Relaxed structures from a DFT study of interstitial O in amorphous In-Ga-Zn oxide (In:Ga:Zn = 4:1:1)

They can include metastable forms and reference structures, such as a clean host or a free molecule. Learned potentials proposed many of the starting structures, and made any amorphous part.

A periodic cell (Ga12In48O103Zn12, charge -2), relaxed in HSE06:
175
Lattice="13.1745 0 0 0 13.1745 0 0 0 13.1745" pbc="T T T"
In 7.765 0.348 0.179
In 10.218 3.678 0.23
In 5.668 11.031 0.278
Ga 10.921 7.114 0.446
Zn 3.615 8.693 0.373
Ga 2.857 0.157 0.504
O 7.738 6.514 0.537
O 1.179 12.637 0.521
O 12.714 7.193 0.735
O 1.382 3.452 0.784
O 4.86 7.12 0.837
Ga 10.681 10.846 0.848
Ga 6.571 7.897 0.868
O 11.165 12.611 0.895
O 6.242 1.78 1.108
O 12.548 10.342 1.132
Zn 12.95 2.497 1.235
In 0.516 5.399 1.212
O 2.095 9.672 1.337
O 4.071 12.196 1.345
O 3.472 1.642 1.425
O 9.01 1.591 1.398
O 3.815 4.679 1.556
O 11.953 4.279 1.732
O 6.955 12.222 1.65
O 4.81 9.725 1.828
O 9.187 4.284 1.957
O 10.106 7.279 2.086
In 0.391 8.625 2.119
Zn 5.378 0.3 2.173
In 7.587 2.951 2.193
Ga 2.845 3.175 2.202
O 9.608 10.212 2.24
In 13.157 12.292 2.244
O 1.518 6.726 2.394
Ga 3.232 10.826 2.391
In 10.501 0.544 2.532
O 12.674 1.208 2.574
In 5.094 5.912 2.593
In 8.387 6.247 2.57
O 6.775 7.717 2.727
Zn 8.225 11.481 2.954
O 6.79 4.893 3.128
Ga 10.284 8.781 3.195
O 1.906 12.045 3.163
O 1.461 3.177 3.494
In 10.765 4.224 3.477
O 11.615 12.039 3.539
O 12.059 8.705 3.552
In 5.54 9.201 3.72
O 4.205 7.408 3.781
O 4.123 3.232 3.855
O 10.468 2.198 3.998
Ga 2.301 7.077 3.964
O 9.128 12.898 3.958
O 4.986 0.394 4.071
O 7.19 2.474 4.195
O 1.501 8.694 4.234
O 3.968 10.708 4.187
O 6.958 10.717 4.314
In 12.894 2.109 4.435
O 9.363 5.493 4.419
Ga 5.387 2.155 4.609
O 9.22 8.354 4.616
O 12.352 4.092 4.825
In 2.808 12.88 4.815
O 2.748 5.771 5.13
In 8.885 1.387 5.201
In 2.529 3.71 5.168
In 7.697 4.609 5.321
Zn 2.498 9.919 5.326
Zn 12.688 8.657 5.367
In 5.911 12.122 5.503
In 11.035 12.122 5.47
O 12.671 0.484 5.67
In 4.675 6.692 5.725
O 6.08 8.387 5.698
O 2.03 1.426 5.785
In 8.023 9.55 5.817
Zn 9.766 7.02 6.047
O 5.889 5.136 6.106
O 1.732 11.579 6.222
O 7.283 0.346 6.276
Zn 12.241 5.261 6.286
O 11.859 10.334 6.277
O 5.238 2.352 6.432
O 11.735 7.176 6.382
O 8.445 3.034 6.529
O 9.333 11.062 6.471
O 4.24 12.885 6.483
O 10.026 0.416 6.762
O 1.03 8.67 6.924
O 3.743 9.805 6.916
Ga 0.61 0.648 7.147
O 8.493 5.771 7.107
O 2.739 3.684 7.186
O 6.692 10.815 7.214
O 3.692 7.181 7.409
O 9.087 8.499 7.397
In 3.519 1.784 7.463
O 0.631 5.526 7.519
In 0.305 10.586 7.545
In 6.888 2.054 7.612
In 5.562 9.081 7.691
In 3.233 11.705 7.813
In 8.283 12.378 7.774
O 11.339 4.686 7.936
O 12.845 2.033 8.02
Zn 6.331 5.409 7.991
Ga 2.647 8.619 8.05
In 10.378 10.046 8.079
In 9.379 4.233 8.225
In 12.972 7.361 8.211
O 12.78 12.468 8.209
O 2.11 0.412 8.325
In 2.671 5.483 8.288
In 11.071 0.951 8.446
O 6.49 7.35 8.542
In 13.115 3.933 8.794
O 12.212 9.336 8.831
O 2.023 10.277 8.881
O 6.985 3.689 8.973
O 7.178 0.574 9.081
O 9.627 2.36 9.128
In 8.55 7.449 9.102
O 9.845 11.934 9.14
O 4.618 5.326 9.167
O 1.8 7.362 9.197
O 4.234 1.844 9.46
O 4.426 8.981 9.484
O 4.151 12.138 9.685
O 1.69 4.433 9.86
O 9.283 5.652 9.938
O 9.725 9.082 10.028
Zn 13.066 12.225 10.113
In 5.183 3.669 10.312
O 12.422 6.949 10.325
In 5.251 7.174 10.328
In 2.528 0.611 10.406
In 5.59 0.258 10.514
O 11.704 0.574 10.455
In 8.213 2.237 10.628
In 3.244 10.435 10.597
O 12.145 3.788 10.672
Zn 11.139 5.502 10.741
In 11.82 8.983 10.915
O 7.524 7.633 11.014
O 1.605 11.938 11.015
In 1.388 7.164 11.203
In 10.248 12.324 11.231
O 0.999 1.825 11.253
Ga 12.312 2.071 11.321
O 6.216 2.118 11.368
O 12.03 11.096 11.357
O 5.871 5.44 11.543
O 0.745 9.067 11.646
O 8.969 0.672 11.72
O 3.548 7.319 11.675
In 1.739 3.678 11.787
In 8.024 5.669 11.827
In 8.666 9.211 11.912
O 3.831 3.63 12.006
O 3.732 0.634 12.102
O 8.577 3.677 12.106
O 6.429 12.41 12.092
O 4.033 10.191 12.395
O 1.638 5.645 12.564
O 10.411 5.672 12.596
O 10.572 8.624 12.641
O 9.388 11.053 12.628
In 0.679 10.856 12.687
In 4.005 5.591 12.792
Zn 4.799 2.17 12.984
O 11.651 2.272 12.989
O 6.994 9.402 13.163
